Relaxed structures: Ia-3 Gd2O3(110) on Fm-3m MgS(100)

2 cells of Gd2O3(110) on 12 of MgS(100), with [001] along [011]; the film is strained by +2.5% and −3.3% in the plane and +0.1% along its normal. The learned potential PET-MAD placed the film on the substrate, for up to three pairs of terminations. DFT then relaxed up to 6 Å on each side of the interface, with the rest of the substrate held and the rest of the film rigid, and the same atoms of each slab alone.

The strained slab of Ia-3 Gd2O3(110) alone (80 Gd and 120 O atoms), relaxed in r2SCAN+rVV10:
200
Lattice="10.9889 0 0 0 14.6518 0 0 0 30.24" pbc="T T F"
O 1.723 0.192 6.386
Gd 8.234 1.577 6.443
O 1.079 3.669 6.445
O 7.217 7.518 6.386
Gd 2.74 8.903 6.443
O 6.573 10.995 6.445
O 4.001 7.092 6.486
O 9.495 14.418 6.485
O 7.14 3.5 6.617
O 1.646 10.826 6.617
Gd 2.388 5.502 6.693
Gd 7.941 5.523 6.696
Gd 2.446 12.849 6.696
Gd 7.882 12.828 6.693
O 6.698 0.201 6.849
O 1.204 7.527 6.849
Gd 2.654 2.134 6.883
O 3.936 4.008 6.867
Gd 8.148 9.46 6.883
O 9.43 11.334 6.868
Gd 0.006 0.197 8.041
Gd 5.5 7.523 8.041
O 9.604 5.466 8.076
O 4.11 12.792 8.076
O 9.437 2.021 8.2
O 3.943 9.347 8.2
Gd 5.522 3.601 8.302
Gd 0.028 10.927 8.302
O 4.349 1.646 8.354
Gd 0.024 3.679 8.429
O 9.844 8.972 8.354
Gd 5.518 11.005 8.429
O 6.689 5.638 8.477
O 1.194 12.964 8.477
O 1.44 1.914 8.746
O 1.568 5.325 8.745
Gd 0.048 7.136 8.729
O 6.935 9.24 8.746
O 7.062 12.652 8.745
Gd 5.542 14.462 8.729
O 4.064 3.891 10.143
Gd 8.263 5.261 10.115
O 4.483 7.222 10.13
O 9.558 11.217 10.143
Gd 2.769 12.587 10.115
O 9.978 14.548 10.13
O 6.963 3.341 10.242
O 1.469 10.667 10.242
Gd 3.13 1.846 10.339
Gd 8.625 9.172 10.339
O 6.965 0.329 10.444
Gd 8.648 1.826 10.351
O 1.471 7.655 10.444
Gd 3.154 9.152 10.351
O 9.924 3.785 10.513
O 9.518 7.094 10.531
O 4.43 11.111 10.513
O 4.024 14.42 10.531
Gd 2.824 5.715 10.59
Gd 8.318 13.041 10.59
O 1.483 1.752 11.897
O 6.977 9.078 11.897
Gd 5.555 3.892 11.974
O 7.097 5.671 11.983
Gd 0.06 11.217 11.974
O 1.603 12.997 11.983
O 1.179 5.324 12.139
O 6.674 12.65 12.139
Gd 0.05 7.324 12.227
Gd 5.546 7.322 12.226
Gd 0.052 14.648 12.226
Gd 5.544 14.65 12.227
O 4.415 1.995 12.317
O 9.91 9.321 12.317
O 9.489 1.646 12.47
Gd 0.044 3.427 12.479
O 3.994 8.972 12.47
Gd 5.539 10.752 12.479
O 4.114 5.565 12.557
O 9.609 12.891 12.557
O 7.041 0.243 13.939
Gd 2.807 1.606 13.878
O 1.547 7.569 13.939
Gd 8.301 8.932 13.878
O 6.632 3.575 13.958
O 9.619 7.013 14.039
O 1.137 10.901 13.958
O 4.124 14.339 14.039
Gd 2.465 5.502 14.127
Gd 7.939 5.497 14.122
Gd 2.444 12.823 14.122
Gd 7.96 12.828 14.127
O 9.626 3.98 14.206
O 4.131 11.306 14.206
O 1.158 0.09 14.289
O 1.564 3.431 14.312
O 6.653 7.416 14.289
O 7.058 10.757 14.312
Gd 8.292 2.06 14.369
Gd 2.798 9.386 14.369
O 4.125 5.43 15.69
O 9.62 12.756 15.69
Gd 5.526 0.226 15.772
O 3.998 1.999 15.784
Gd 0.032 7.552 15.772
O 9.492 9.325 15.784
O 9.907 1.659 15.925
O 4.412 8.985 15.925
Gd 0.051 3.661 16.021
Gd 5.547 3.66 16.021
Gd 0.052 10.986 16.021
Gd 5.546 10.987 16.021
O 1.183 5.662 16.12
O 6.678 12.988 16.12
O 7.093 5.321 16.257
Gd 5.566 7.093 16.271
O 1.598 12.647 16.257
Gd 0.071 14.419 16.271
O 6.965 1.891 16.353
O 1.471 9.217 16.353
O 9.527 3.888 17.731
Gd 2.802 5.261 17.673
O 4.032 11.214 17.731
Gd 8.296 12.586 17.673
O 1.466 3.338 17.835
O 9.932 7.226 17.753
O 6.96 10.664 17.835
O 4.438 14.552 17.753
Gd 3.154 1.823 17.92
Gd 8.627 1.819 17.916
Gd 3.133 9.145 17.916
Gd 8.648 9.149 17.92
O 1.473 0.303 18.005
O 6.968 7.629 18.005
O 4.459 3.743 18.084
O 4.05 7.075 18.103
O 9.953 11.069 18.084
O 9.544 14.401 18.103
Gd 8.284 5.713 18.165
Gd 2.789 13.039 18.165
O 6.97 1.78 19.418
O 1.476 9.105 19.418
Gd 0.058 3.898 19.509
O 1.579 5.683 19.497
Gd 5.552 11.223 19.509
O 7.074 13.008 19.497
O 6.676 5.308 19.709
Gd 0.043 7.321 19.738
O 1.182 12.634 19.709
Gd 5.537 14.647 19.738
O 9.931 1.996 19.832
Gd 5.562 7.316 19.759
O 4.437 9.322 19.832
Gd 0.068 14.642 19.759
O 4.014 1.645 20.04
Gd 5.546 3.407 19.988
O 9.508 8.97 20.04
Gd 0.052 10.733 19.988
O 9.593 5.559 20.109
O 4.098 12.885 20.109
Gd 8.358 1.609 21.396
O 1.225 3.557 21.413
Gd 2.864 8.935 21.396
O 6.719 10.882 21.413
O 1.573 0.229 21.481
O 4.123 6.999 21.489
O 7.068 7.555 21.481
O 9.618 14.325 21.489
Gd 2.469 5.501 21.622
Gd 7.964 12.827 21.622
O 6.659 0.106 21.729
O 1.165 7.432 21.729
O 7.033 3.398 21.842
O 4.135 3.955 21.757
Gd 7.943 5.486 21.752
O 1.539 10.724 21.842
O 9.629 11.281 21.757
Gd 2.449 12.812 21.752
Gd 2.85 2.008 22.043
Gd 8.345 9.334 22.043
O 9.613 2.045 23.113
O 9.691 5.477 23.096
O 4.118 9.371 23.113
O 4.197 12.803 23.096
Gd 0.102 0.308 23.163
Gd 5.596 7.634 23.163
Gd 0.139 3.646 23.322
Gd 5.543 3.667 23.333
Gd 0.048 10.992 23.333
Gd 5.633 10.972 23.322
O 4.612 1.669 23.491
O 6.352 5.627 23.54
Gd 0.072 7.009 23.52
O 10.107 8.995 23.491
O 0.858 12.952 23.54
Gd 5.566 14.335 23.52
O 1.545 5.406 23.643
O 7.039 12.732 23.643
O 1.41 1.935 23.723
O 6.904 9.261 23.723
